Relaxed structures from a DFT study of interstitial F in a stack of amorphous HfO2 between TiN(001) electrodes with 5.2 more O per nm²

They can include metastable forms and reference structures, such as a clean host or a free molecule. Learned potentials proposed many of the starting structures, and made any amorphous part.

A periodic cell (FHf53N65O118Ti65), relaxed in r2SCAN:
302
Lattice="10.79 0 0 0 10.79 0 0.7237 -0.3621 28.615" pbc="T T T"
Ti 10.121 3.145 0.035
Ti 2.512 8.191 0.035
N 2.148 10.237 0.01
Ti 4.38 10.684 0.004
N 3.929 1.928 0.094
N 5.568 4.399 0.139
N 9.701 5.218 0.058
N 3.029 6.091 0.072
N 7.237 6.892 0.107
N 0.555 7.727 0.139
N 4.798 8.588 0.149
N 8.894 9.39 0.078
N 6.38 0.279 0.171
N 10.503 1.108 0.2
N 8.012 2.739 0.204
N 1.391 3.557 0.175
N 3.484 3.998 2.149
N 2.641 8.161 2.138
Ti 6.427 0.298 2.2
N 8.46 0.673 2.179
Ti 10.493 1.052 2.211
N 1.819 1.503 2.16
Ti 3.941 1.931 2.203
N 5.973 2.335 2.204
Ti 8.005 2.733 2.206
N 10.112 3.163 2.181
Ti 1.42 3.562 2.231
Ti 5.566 4.384 2.204
N 7.637 4.823 2.177
Ti 9.701 5.25 2.225
N 0.983 5.651 2.168
Ti 3.049 6.069 2.199
N 5.146 6.492 2.167
Ti 7.25 6.902 2.218
N 9.288 7.313 2.158
Ti 0.523 7.754 2.197
Ti 4.762 8.577 2.184
N 6.821 8.982 2.167
Ti 8.91 9.401 2.183
N 0.152 9.811 2.208
Ti 2.169 10.234 2.184
N 4.306 10.641 2.151
N 6.391 0.265 4.318
Ti 8.461 0.68 4.32
N 10.534 1.091 4.332
Ti 1.818 1.5 4.291
N 3.899 1.921 4.312
Ti 5.978 2.332 4.329
N 8.044 2.745 4.334
Ti 10.115 3.153 4.296
N 1.406 3.577 4.331
Ti 3.485 3.984 4.286
N 5.558 4.405 4.312
Ti 7.638 4.816 4.32
N 9.707 5.238 4.312
Ti 0.984 5.646 4.296
N 3.068 6.067 4.294
Ti 5.145 6.483 4.312
N 7.222 6.901 4.301
Ti 9.29 7.319 4.325
N 0.579 7.733 4.303
Ti 2.665 8.158 4.301
N 4.731 8.568 4.298
Ti 6.803 8.991 4.306
N 8.881 9.396 4.295
Ti 0.167 9.824 4.332
N 2.24 10.227 4.294
Ti 4.309 10.649 4.27
N 8.466 0.678 6.442
Ti 3.887 1.915 6.445
Ti 1.415 3.559 6.429
N 3.483 3.981 6.445
Ti 5.559 4.372 6.415
Ti 9.722 5.209 6.417
N 0.992 5.644 6.449
Ti 3.054 6.029 6.4
N 5.145 6.481 6.445
Ti 7.23 6.902 6.385
N 9.306 7.315 6.449
Ti 0.598 7.727 6.4
Ti 4.715 8.596 6.389
Ti 8.899 9.44 6.409
N 0.201 9.818 6.44
Ti 2.274 10.263 6.416
N 4.319 10.643 6.406
Ti 6.375 0.287 6.457
Ti 10.531 1.115 6.453
N 1.823 1.51 6.458
N 5.972 2.334 6.455
Ti 8.066 2.714 6.468
N 10.125 3.159 6.455
N 7.637 4.823 6.463
N 2.663 8.15 6.452
N 6.801 8.984 6.478
N 3.039 6.029 8.432
N 9.036 9.39 8.351
N 6.344 0.323 8.468
N 10.552 1.077 8.521
N 3.86 1.923 8.485
N 8.037 2.73 8.506
N 1.424 3.565 8.548
N 5.591 4.373 8.475
N 9.679 5.251 8.461
N 7.217 6.933 8.486
N 0.602 7.745 8.51
N 2.28 10.245 8.487
Ti 5.146 6.439 8.584
Ti 9.31 7.351 8.624
Ti 2.709 8.144 8.606
N 4.743 8.568 8.554
Ti 6.756 8.948 8.615
Ti 0.221 9.843 8.619
Ti 7.658 4.867 8.699
Ti 1.002 5.624 8.732
Ti 6.015 2.34 8.761
Ti 1.802 1.521 8.876
Ti 10.075 3.143 8.882
Ti 3.462 3.954 8.867
Ti 4.276 -0.061 9.025
Ti 8.399 0.474 9.1
O 7.55 9.664 10.124
O 4.964 6.037 10.376
O 5.831 2.434 10.538
O 0.702 5.812 10.494
O 9.359 7.425 10.532
O 2.644 7.954 10.489
O 0.283 9.783 10.497
O 10.016 3.495 10.563
O 3.7 3.729 10.647
O 7.626 4.913 10.581
O 4.184 0.269 10.724
O 8.823 1.017 10.721
O 1.796 1.433 10.744
F 6.08 8.09 11.13
Hf 0.654 7.842 11.268
Hf 5.776 4.322 11.371
Hf 9.593 5.28 11.605
Hf 4.22 7.426 11.721
Hf 7.956 8.617 11.855
Hf 3.646 1.966 12.027
Hf 0.86 0.169 12.126
O 7.299 10.505 12.495
Hf 8.378 1.432 12.622
O 7.184 2.993 12.626
O 10.822 6.6 12.704
O 9.712 9.023 12.715
O 1.555 9.107 12.666
O 5.355 5.982 12.815
O 8.251 6.527 12.791
O 2.805 6.707 12.939
O 4.741 3.567 13.045
O 10.402 1.413 13.103
O 2.294 3.415 13.063
O 4.422 8.895 13.06
O 2.442 0.797 13.196
O 9.909 4.157 13.165
O 4.871 1.115 13.641
O 6.991 8.331 13.746
Hf 3.299 5.062 13.982
Hf 0.568 3.258 14.139
Hf 9.66 7.508 14.124
Hf 6.008 10.092 14.065
Hf 2.724 8.577 14.312
Hf 6.61 6.339 14.402
Hf 6.16 2.835 14.504
O 7.425 1.155 14.556
O 7.326 4.492 14.756
O 1.528 4.9 15.032
O 0.719 7.782 15.007
Hf 3.233 0.911 15.236
O 4.845 5.132 15.298
O 4.295 9.835 15.299
O 1.795 10.099 15.306
O 3.142 6.971 15.533
O 9.187 8.912 15.531
O 1.623 2.086 15.601
O 8.511 6.495 15.552
O 10.055 3.313 15.838
O 10.017 0.657 15.909
O 4.668 2.363 15.932
O 6.755 9.94 16.036
O 6.12 7.299 16.18
Hf 10.923 9.552 16.346
Hf 8.623 4.546 16.415
O 7.279 2.74 16.512
Hf 8.119 0.746 16.576
Hf 1.301 6.448 16.562
Hf 7.822 8.219 17.044
Hf 4.51 6.349 17.1
Hf 11.078 2.008 17.159
O 10.413 5.504 17.211
O 3.468 0.413 17.253
Hf 5.006 9.804 17.344
O 0.551 8.01 17.572
Hf 5.581 2.718 17.745
O 3.975 8.208 17.731
O 8.928 9.88 17.788
O 0.721 0.084 17.891
O 5.685 4.721 17.91
O 2.672 5.767 17.916
O 6.392 0.772 17.96
O 9.274 1.688 18.16
O 8.117 6.686 18.288
O 8.314 4.323 18.388
O 6.452 8.851 18.516
O 1.705 2.262 18.605
Hf 2.613 0.457 19.101
Hf 9.888 5.954 19.12
O 4.452 1.992 19.297
O 10.598 3.95 19.415
O 4.878 6.455 19.401
Hf 10.045 10.476 19.431
O 4.496 10.216 19.484
Hf 6.813 5.459 19.627
O 6.73 2.813 19.727
Hf 8.807 2.85 19.877
O 9.665 8.318 19.874
Hf 6.24 0.617 20.046
Hf 2.887 6.079 20.035
O 0.888 6.507 20.03
O 1.313 9.907 19.996
O 2.931 4.084 20.291
Hf 5.215 8.337 20.257
O 8.274 0.639 20.359
O 10.549 1.508 20.471
Hf 1.184 3.003 20.532
O 7.107 7.272 20.605
O 8.643 5.074 20.655
O 3.02 7.985 20.794
O 2.59 1.444 20.93
Hf 4.481 2.996 21.099
Hf 0.768 8.31 21.077
O 5.641 4.661 21.343
O 6.384 9.715 21.314
O 10.147 9.882 21.538
Hf 8.467 8.462 21.622
O 5.48 1.352 21.813
O 8.887 2.873 21.98
O 0.618 4.264 22.07
O 2.963 5.906 22.176
O 9.841 7.122 22.153
O 5.184 7.416 22.168
Hf 9.566 0.947 22.356
O 3.78 9.979 22.384
Hf 9.425 4.998 22.66
Hf 2.711 0.817 22.898
O 3.347 2.884 22.855
O 8.208 10.245 22.949
O 0.687 1.386 23.013
O 1.37 8.346 23.021
Hf 3.436 7.857 23.066
Hf 5.709 -0.275 23.236
Hf 5.842 5.624 23.168
O 7.711 5.954 23.224
Hf 1.983 4.772 23.524
O 6.32 3.71 24.157
O 10.911 5.734 24.192
O 4.2 0.965 24.382
O 6.84 1.029 24.356
O 9.261 3.899 24.413
O 3.895 4.619 24.44
O 6.649 9.108 24.424
O 9.418 1.201 24.511
O 1.819 -0.078 24.567
O 2.413 6.679 24.645
O 4.977 6.813 24.594
O 9.695 8.851 24.633
O 4.144 9.118 24.621
O 1.208 3.335 24.842
Hf 11.24 7.723 24.801
Hf 4.715 2.833 24.987
Hf 8.317 10.171 25.09
Hf 11.367 1.428 25.215
Hf 7.836 2.611 25.163
Hf 10.479 4.593 25.945
Hf 5.638 8.262 25.954
Hf 3.035 9.995 26.043
Hf 3.694 5.821 26.097
O 1.284 8.881 26.365
O 6.152 2.493 26.456
O 10.192 6.669 26.555
O 10.257 -0.138 26.702
O 8.071 1.045 26.72
O 2.302 1.068 26.721
O 4.028 3.787 26.732
O 8.465 4.184 26.715
O 1.702 5.255 26.735
O 7.549 8.827 26.717
O 10.664 2.678 26.801
O 5.729 6.259 26.792
O 3.631 7.858 26.79
O 5.014 10.155 26.772
Ti 11.391 9.592 28.012
Ti 6.725 1.928 28.123
Ti 9.146 0.436 28.193
Ti 10.037 6.891 28.363
Ti 8.315 4.427 28.497
Ti 7.582 8.631 28.538
Ti 2.497 1.167 28.558
Ti 4.216 3.591 28.561
Ti 1.707 5.252 28.566
Ti 5.925 6.133 28.585

A periodic cell (FHf53N65O118Ti65), relaxed in r2SCAN:
302
Lattice="10.79 0 0 0 10.79 0 0.7237 -0.3621 28.615" pbc="T T T"
Ti 10.059 3.126 0.039
N 2.076 10.207 0.021
Ti 4.317 10.666 0.021
N 3.869 1.906 0.121
N 9.657 5.205 0.081
N 2.981 6.065 0.107
N 7.182 6.875 0.12
Ti 2.465 8.157 0.055
N 8.833 9.362 0.116
N 6.322 0.252 0.196
N 10.442 1.083 0.222
N 7.964 2.72 0.217
N 1.337 3.537 0.191
N 5.52 4.397 0.171
N 0.493 7.708 0.157
N 4.74 8.57 0.163
Ti 6.363 0.267 2.225
N 8.396 0.65 2.211
Ti 10.43 1.03 2.235
N 1.753 1.479 2.181
Ti 3.875 1.906 2.221
N 5.913 2.312 2.206
Ti 7.952 2.714 2.226
N 10.051 3.143 2.196
Ti 1.353 3.538 2.247
N 3.425 3.975 2.169
Ti 5.511 4.373 2.222
N 7.58 4.805 2.189
Ti 9.642 5.235 2.243
N 0.924 5.633 2.187
Ti 2.991 6.049 2.219
N 5.087 6.473 2.182
Ti 7.191 6.884 2.231
N 9.226 7.295 2.188
Ti 0.463 7.739 2.216
N 2.577 8.14 2.159
Ti 4.695 8.556 2.2
N 6.758 8.961 2.187
Ti 8.841 9.376 2.216
N 0.084 9.789 2.243
Ti 2.104 10.211 2.204
N 4.24 10.619 2.168
N 6.321 0.242 4.345
Ti 1.751 1.477 4.313
N 3.832 1.898 4.332
Ti 5.912 2.305 4.343
N 7.978 2.725 4.343
Ti 10.052 3.132 4.316
N 1.342 3.557 4.346
Ti 3.422 3.964 4.302
N 5.494 4.382 4.326
Ti 7.572 4.8 4.33
N 9.643 5.222 4.327
Ti 0.923 5.631 4.315
N 3.002 6.047 4.308
Ti 5.079 6.464 4.329
N 7.158 6.884 4.316
N 0.508 7.715 4.331
Ti 2.589 8.139 4.31
N 4.661 8.546 4.313
Ti 6.736 8.967 4.331
N 8.81 9.377 4.346
N 2.165 10.205 4.317
Ti 4.238 10.623 4.287
Ti 8.393 0.655 4.361
N 10.465 1.068 4.36
Ti 9.229 7.308 4.352
Ti 10.876 9.799 4.374
Ti 1.349 3.54 6.441
Ti 5.492 4.335 6.423
Ti 9.66 5.199 6.428
Ti 2.982 6.011 6.401
N 5.079 6.455 6.439
Ti 7.172 6.891 6.409
Ti 0.507 7.719 6.445
Ti 4.665 8.577 6.411
N 4.24 10.618 6.424
Ti 6.284 0.245 6.484
N 8.386 0.66 6.497
Ti 10.469 1.091 6.474
N 1.752 1.491 6.481
Ti 3.822 1.896 6.465
N 5.901 2.302 6.482
Ti 7.987 2.717 6.459
N 10.061 3.144 6.463
N 3.418 3.961 6.453
N 7.57 4.806 6.46
N 0.926 5.628 6.46
N 9.229 7.31 6.493
N 2.589 8.128 6.46
N 6.725 8.961 6.486
Ti 8.778 9.404 6.466
N 10.884 9.797 6.508
Ti 2.195 10.238 6.452
N 2.99 6.013 8.443
N 6.255 0.22 8.519
N 3.807 1.911 8.511
N 7.968 2.787 8.457
N 5.527 4.337 8.506
N 9.631 5.226 8.483
Ti 5.09 6.412 8.535
N 7.165 6.885 8.456
N 0.534 7.713 8.502
N 4.641 8.527 8.515
N 2.203 10.229 8.48
N 10.479 1.081 8.564
N 1.352 3.553 8.557
Ti 2.644 8.106 8.63
N 8.772 9.392 8.602
Ti 7.615 4.814 8.69
Ti 0.933 5.615 8.731
Ti 9.2 7.339 8.691
Ti 10.925 9.82 8.714
Ti 6.654 8.903 8.807
Ti 8.312 0.693 8.871
Ti 1.744 1.514 8.885
Ti 5.893 2.308 8.871
Ti 10.045 3.146 8.896
Ti 3.396 3.973 8.889
Ti 4.206 -0.108 9.019
O 5.073 6.133 10.353
O 7.879 1.155 10.46
O 0.689 5.748 10.507
O 2.718 7.917 10.496
O 0.5 9.611 10.482
O 5.575 2.461 10.633
O 9.901 3.356 10.615
O 7.636 4.915 10.571
O 9.369 7.338 10.575
O 6.433 8.546 10.625
O 4.135 0.201 10.708
O 1.828 1.457 10.739
O 3.619 3.886 10.653
F 9.906 0.486 11.225
Hf 5.798 4.412 11.376
Hf 0.766 7.764 11.379
Hf 9.624 5.215 11.629
Hf 4.439 7.589 11.631
Hf 8.021 8.448 11.948
Hf 3.7 2.045 11.982
Hf 0.926 0.174 12.143
Hf 8.504 1.438 12.431
O 7.536 10.404 12.445
O 7.25 3.004 12.535
O 5.544 6.114 12.72
O 9.854 8.853 12.69
O 1.665 9.122 12.69
O 8.336 6.49 12.834
O 10.934 6.471 12.768
O 3.004 6.811 12.871
O 2.358 3.473 13.037
O 4.804 3.662 13.049
O 4.584 9.019 12.989
O 2.538 0.867 13.197
O 9.942 4.127 13.198
O 10.548 1.482 13.252
O 4.998 1.158 13.564
O 7.027 8.309 13.733
Hf 3.333 5.137 13.952
Hf 6.158 10.168 14.004
Hf 0.638 3.206 14.118
Hf 9.798 7.432 14.173
Hf 2.879 8.638 14.283
O 7.571 1.159 14.426
Hf 6.292 2.812 14.406
Hf 6.659 6.336 14.443
O 7.391 4.492 14.73
O 1.627 4.95 15.027
O 0.841 7.815 14.99
Hf 3.34 0.96 15.2
O 4.917 5.272 15.236
O 4.435 9.882 15.253
O 1.919 10.127 15.294
O 3.228 7.055 15.532
O 9.291 8.889 15.513
O 1.745 2.129 15.621
O 8.56 6.485 15.57
O 10.17 3.314 15.844
O 10.13 0.659 15.897
O 4.785 2.415 15.864
O 6.881 9.983 15.983
O 6.202 7.37 16.198
Hf 11.03 9.563 16.313
O 7.397 2.724 16.449
Hf 8.719 4.526 16.376
Hf 8.237 0.758 16.522
Hf 1.399 6.476 16.545
Hf 4.591 6.415 17.093
Hf 7.925 8.235 17.056
O 3.58 0.446 17.213
Hf 11.186 2.016 17.162
O 10.5 5.528 17.175
Hf 5.12 9.842 17.299
O 0.629 8.033 17.556
Hf 5.688 2.759 17.682
O 5.796 4.768 17.844
O 4.065 8.265 17.753
O 9.013 9.906 17.762
O 0.814 0.078 17.871
O 6.472 0.798 17.907
O 2.761 5.817 17.895
O 9.373 1.686 18.15
O 8.434 4.335 18.348
O 8.203 6.704 18.307
O 6.547 8.893 18.498
O 1.77 2.241 18.635
Hf 2.67 0.427 19.046
Hf 9.983 5.916 19.092
O 4.543 2.054 19.233
O 10.705 3.947 19.431
O 4.952 6.472 19.384
Hf 10.102 10.504 19.424
O 4.579 10.259 19.452
O 6.836 2.854 19.643
Hf 6.896 5.483 19.591
Hf 8.903 2.868 19.857
O 9.703 8.378 19.88
Hf 6.306 0.675 19.98
Hf 2.943 6.117 20.011
O 0.944 6.544 20.012
O 1.336 9.917 19.997
O 2.968 4.12 20.158
Hf 5.273 8.369 20.23
O 8.334 0.675 20.346
O 10.61 1.524 20.487
Hf 1.293 2.974 20.605
O 8.7 5.085 20.631
O 7.161 7.298 20.591
O 3.082 8.024 20.785
O 2.684 1.356 20.87
Hf 4.483 3.044 21.022
Hf 0.797 8.327 21.075
O 5.684 4.659 21.33
O 6.446 9.764 21.261
Hf 8.505 8.477 21.61
O 10.169 9.911 21.579
O 5.551 1.445 21.747
O 8.921 2.894 21.97
O 0.604 4.314 22.038
O 3.009 5.917 22.146
O 9.896 7.153 22.152
O 5.24 7.429 22.153
Hf 9.585 0.973 22.357
O 3.895 9.998 22.418
O 3.06 2.997 22.578
Hf 9.448 4.997 22.651
Hf 2.739 0.82 22.867
O 0.712 1.416 23.001
O 1.419 8.377 23.021
O 8.154 10.312 22.961
Hf 5.829 -0.152 23.136
Hf 3.49 7.863 23.059
Hf 5.881 5.627 23.151
O 7.744 5.99 23.196
Hf 2.022 4.735 23.459
O 4.243 1.149 24.218
O 6.418 3.775 24.242
O 10.895 5.739 24.188
O 6.84 1.13 24.394
O 9.3 3.885 24.411
O 3.945 4.524 24.41
O 9.448 1.183 24.532
O 6.56 9.21 24.452
O 1.863 -0.038 24.567
O 2.411 6.612 24.613
O 4.966 6.807 24.569
O 9.645 8.832 24.604
Hf 11.22 7.718 24.728
O 4.006 9.072 24.691
O 1.226 3.361 24.851
Hf 4.868 2.834 25.092
Hf 8.301 10.174 25.115
Hf 11.405 1.47 25.201
Hf 7.921 2.63 25.232
Hf 10.495 4.614 25.945
Hf 5.571 8.273 25.942
Hf 3.663 5.781 26.065
Hf 2.939 9.929 26.102
O 1.211 8.83 26.353
O 6.226 2.526 26.558
O 10.159 6.663 26.566
O 10.212 -0.214 26.74
O 2.246 1.05 26.744
O 8.066 0.987 26.741
O 8.474 4.213 26.727
O 7.495 8.806 26.724
O 10.626 2.671 26.795
O 4.018 3.775 26.759
O 1.682 5.246 26.756
O 5.675 6.249 26.795
O 3.576 7.8 26.819
O 4.93 10.146 26.789
Ti 11.331 9.548 28.03
Ti 9.11 0.386 28.218
Ti 6.711 1.903 28.222
Ti 9.99 6.873 28.362
Ti 8.27 4.428 28.511
Ti 7.516 8.607 28.544
Ti 2.432 1.145 28.578
Ti 4.167 3.571 28.594
Ti 1.662 5.234 28.588
Ti 5.863 6.112 28.587

A periodic cell (FHf53N65O118Ti65), relaxed in r2SCAN:
302
Lattice="10.79 0 0 0 10.79 0 0.7237 -0.3621 28.615" pbc="T T T"
Ti 10.111 3.13 0.033
N 9.694 5.205 0.048
Ti 2.504 8.18 0.036
N 2.135 10.225 0.007
Ti 4.375 10.672 0.003
N 3.919 1.915 0.089
N 5.559 4.382 0.126
N 3.02 6.079 0.059
N 7.229 6.879 0.095
N 0.543 7.718 0.135
N 4.795 8.577 0.132
N 8.887 9.377 0.087
N 6.372 0.267 0.172
N 10.491 1.091 0.201
N 8.005 2.722 0.2
N 1.381 3.544 0.17
N 3.473 3.981 2.139
N 5.136 6.475 2.148
N 2.628 8.147 2.131
N 4.294 10.626 2.143
Ti 6.412 0.278 2.201
N 8.449 0.655 2.19
Ti 10.484 1.034 2.215
N 1.807 1.487 2.157
Ti 3.927 1.915 2.193
N 5.963 2.317 2.2
Ti 7.999 2.715 2.202
N 10.102 3.147 2.175
Ti 1.406 3.545 2.224
Ti 5.559 4.366 2.191
N 7.628 4.806 2.16
Ti 9.69 5.238 2.219
N 0.972 5.639 2.16
Ti 3.037 6.055 2.187
Ti 7.241 6.884 2.205
N 9.277 7.3 2.154
Ti 0.514 7.746 2.193
Ti 4.748 8.562 2.167
N 6.811 8.968 2.157
Ti 8.895 9.386 2.19
N 0.139 9.796 2.219
Ti 2.162 10.22 2.182
N 6.377 0.246 4.327
Ti 8.448 0.66 4.341
N 10.523 1.074 4.331
Ti 1.811 1.482 4.289
N 3.887 1.902 4.305
Ti 5.964 2.308 4.326
N 8.034 2.728 4.321
Ti 10.108 3.139 4.291
N 1.397 3.563 4.324
Ti 3.477 3.968 4.274
N 5.547 4.386 4.292
Ti 7.622 4.798 4.297
N 9.697 5.225 4.301
Ti 0.979 5.639 4.288
N 3.053 6.052 4.279
Ti 5.126 6.467 4.285
N 7.211 6.886 4.28
Ti 9.286 7.311 4.319
N 0.564 7.72 4.308
Ti 2.642 8.143 4.277
N 4.715 8.549 4.283
Ti 6.789 8.97 4.298
N 8.866 9.381 4.309
N 2.223 10.211 4.304
Ti 4.293 10.627 4.258
Ti 0.147 9.805 4.354
Ti 10.544 1.1 6.437
Ti 8.061 2.713 6.431
N 10.121 3.148 6.439
Ti 1.402 3.548 6.42
N 3.473 3.965 6.423
Ti 5.551 4.348 6.388
N 7.629 4.802 6.432
Ti 9.713 5.202 6.4
N 0.979 5.635 6.444
Ti 3.037 6.013 6.379
N 5.133 6.45 6.394
Ti 7.226 6.882 6.364
Ti 0.564 7.724 6.418
N 2.639 8.134 6.441
Ti 4.717 8.577 6.397
N 6.784 8.964 6.446
Ti 8.837 9.409 6.421
Ti 2.277 10.245 6.446
N 4.303 10.621 6.392
Ti 6.329 0.245 6.455
N 8.446 0.66 6.474
N 1.814 1.494 6.458
Ti 3.872 1.893 6.455
N 5.964 2.306 6.452
N 9.287 7.312 6.457
N 10.953 9.803 6.484
N 5.578 4.381 8.437
N 3.044 5.999 8.406
N 7.222 6.862 8.403
N 4.712 8.448 8.403
N 10.553 1.09 8.511
N 3.86 1.939 8.464
N 8.056 2.741 8.463
N 1.417 3.565 8.548
N 9.674 5.239 8.451
Ti 5.137 6.41 8.514
N 0.57 7.742 8.496
N 8.843 9.389 8.507
N 2.293 10.234 8.53
N 6.324 0.233 8.578
Ti 9.254 7.345 8.647
Ti 2.696 8.112 8.615
Ti 7.667 4.854 8.682
Ti 0.988 5.616 8.729
Ti 6.734 8.913 8.716
Ti 10.962 9.822 8.654
Ti 8.471 0.652 8.834
Ti 6.028 2.342 8.753
Ti 3.47 3.941 8.842
Ti 1.765 1.508 8.894
Ti 10.083 3.16 8.881
Ti 4.289 0 9.237
O 5.07 6.178 10.356
O 2.553 7.746 10.445
O 6.049 2.605 10.472
O 0.648 5.761 10.491
O 6.655 8.529 10.478
O 0.287 9.768 10.511
O 8.64 0.806 10.574
O 9.942 3.428 10.582
O 3.772 3.803 10.635
O 7.657 4.964 10.565
O 9.375 7.396 10.557
O 1.673 1.456 10.741
F 4.321 9.38 10.691
O 4.208 0.862 10.762
Hf 0.662 7.821 11.296
Hf 5.794 4.435 11.364
Hf 9.609 5.258 11.604
Hf 4.302 7.579 11.631
Hf 7.984 8.5 11.954
Hf 0.843 0.174 12.142
Hf 3.567 2.162 12.147
O 7.262 10.434 12.414
Hf 8.312 1.394 12.483
O 7.195 3.01 12.644
O 1.662 9.138 12.639
O 5.518 6.137 12.734
O 10.874 6.575 12.734
O 9.79 9 12.702
O 8.304 6.535 12.819
O 2.914 6.798 12.9
O 10.288 1.382 13.021
O 2.241 3.598 13.045
O 4.754 3.693 13.073
O 9.92 4.17 13.19
O 4.572 8.845 13.181
O 2.344 0.954 13.254
O 4.838 1.185 13.685
O 7.087 8.35 13.806
Hf 3.266 5.187 14.013
Hf 6.045 10.118 14.075
Hf 0.571 3.296 14.171
Hf 9.728 7.503 14.166
Hf 2.791 8.609 14.308
Hf 6.622 6.359 14.429
O 7.431 1.124 14.492
Hf 6.2 2.842 14.496
O 7.34 4.519 14.782
O 0.769 7.82 15.015
O 1.507 4.955 15.063
Hf 3.253 0.96 15.265
O 4.878 5.246 15.261
O 4.329 9.899 15.318
O 1.835 10.136 15.29
O 3.147 6.987 15.531
O 9.235 8.933 15.539
O 1.646 2.151 15.64
O 8.541 6.518 15.572
O 10.053 0.704 15.903
O 4.68 2.44 15.949
O 10.08 3.364 15.871
O 6.793 9.954 16.046
O 6.148 7.343 16.207
Hf 10.968 9.603 16.335
Hf 8.635 4.579 16.436
O 7.304 2.728 16.48
Hf 8.153 0.756 16.555
Hf 1.319 6.498 16.608
Hf 4.539 6.379 17.103
Hf 7.857 8.237 17.06
Hf 11.098 2.056 17.195
O 10.425 5.564 17.246
O 3.503 0.447 17.269
Hf 5.039 9.826 17.352
O 0.618 8.088 17.579
Hf 5.608 2.728 17.747
O 3.994 8.232 17.724
O 8.955 9.906 17.785
O 0.747 0.123 17.895
O 5.712 4.736 17.893
O 2.704 5.783 17.921
O 6.418 0.788 17.961
O 9.285 1.697 18.161
O 8.123 6.681 18.293
O 8.321 4.316 18.397
O 6.481 8.874 18.531
O 1.736 2.285 18.624
Hf 2.636 0.472 19.108
Hf 9.888 5.958 19.16
O 4.473 2.004 19.298
O 10.611 3.945 19.413
O 4.897 6.465 19.397
Hf 10.069 10.484 19.428
O 4.516 10.226 19.489
Hf 6.819 5.457 19.632
O 6.743 2.825 19.741
Hf 8.819 2.848 19.885
O 9.683 8.312 19.863
Hf 6.26 0.621 20.048
Hf 2.909 6.079 20.041
O 0.91 6.51 20.017
O 1.332 9.915 19.994
O 2.944 4.088 20.304
Hf 5.232 8.345 20.265
O 8.292 0.643 20.362
O 10.567 1.508 20.471
Hf 1.198 3.006 20.548
O 7.123 7.272 20.611
O 8.645 5.061 20.665
O 3.034 7.988 20.791
O 2.611 1.451 20.938
Hf 4.496 2.996 21.106
Hf 0.789 8.313 21.07
O 5.644 4.67 21.346
O 6.401 9.718 21.317
O 10.162 9.878 21.531
Hf 8.486 8.461 21.622
O 5.496 1.351 21.814
O 8.903 2.867 21.986
O 0.624 4.273 22.071
O 9.855 7.109 22.134
O 2.968 5.91 22.18
O 5.194 7.418 22.167
Hf 9.578 0.942 22.358
O 3.791 9.977 22.381
Hf 9.43 4.991 22.67
Hf 2.723 0.812 22.902
O 3.363 2.881 22.865
O 8.227 10.235 22.948
O 0.7 1.39 23.008
O 1.377 8.342 23.017
Hf 3.444 7.856 23.069
Hf 5.718 -0.278 23.239
Hf 5.85 5.626 23.175
O 7.72 5.955 23.232
Hf 1.987 4.78 23.531
O 6.325 3.707 24.155
O 10.91 5.73 24.195
O 6.856 1.021 24.349
O 4.212 0.961 24.379
O 9.267 3.889 24.416
O 3.902 4.625 24.437
O 6.651 9.107 24.425
O 9.429 1.193 24.511
O 1.823 -0.083 24.564
O 2.413 6.676 24.644
O 4.975 6.817 24.589
O 9.693 8.835 24.623
O 4.143 9.117 24.622
O 1.216 3.333 24.841
Hf 11.243 7.717 24.801
Hf 4.713 2.835 24.978
Hf 8.326 10.164 25.091
Hf 11.377 1.429 25.213
Hf 7.84 2.603 25.164
Hf 10.477 4.587 25.953
Hf 5.637 8.26 25.957
Hf 3.03 9.984 26.047
Hf 3.692 5.818 26.101
O 6.149 2.482 26.449
O 1.278 8.872 26.362
O 10.186 6.664 26.553
O 10.244 -0.161 26.703
O 8.067 1.033 26.716
O 2.291 1.057 26.72
O 4.019 3.775 26.724
O 8.461 4.171 26.712
O 1.697 5.249 26.73
O 7.553 8.822 26.715
O 10.661 2.667 26.796
O 5.724 6.249 26.782
O 3.626 7.853 26.786
O 5.009 10.15 26.769
Ti 11.384 9.576 28.014
Ti 6.717 1.917 28.117
Ti 9.138 0.418 28.192
Ti 10.029 6.88 28.36
Ti 8.308 4.413 28.497
Ti 7.574 8.615 28.536
Ti 2.485 1.152 28.559
Ti 4.205 3.577 28.554
Ti 1.698 5.241 28.562
Ti 5.918 6.118 28.578
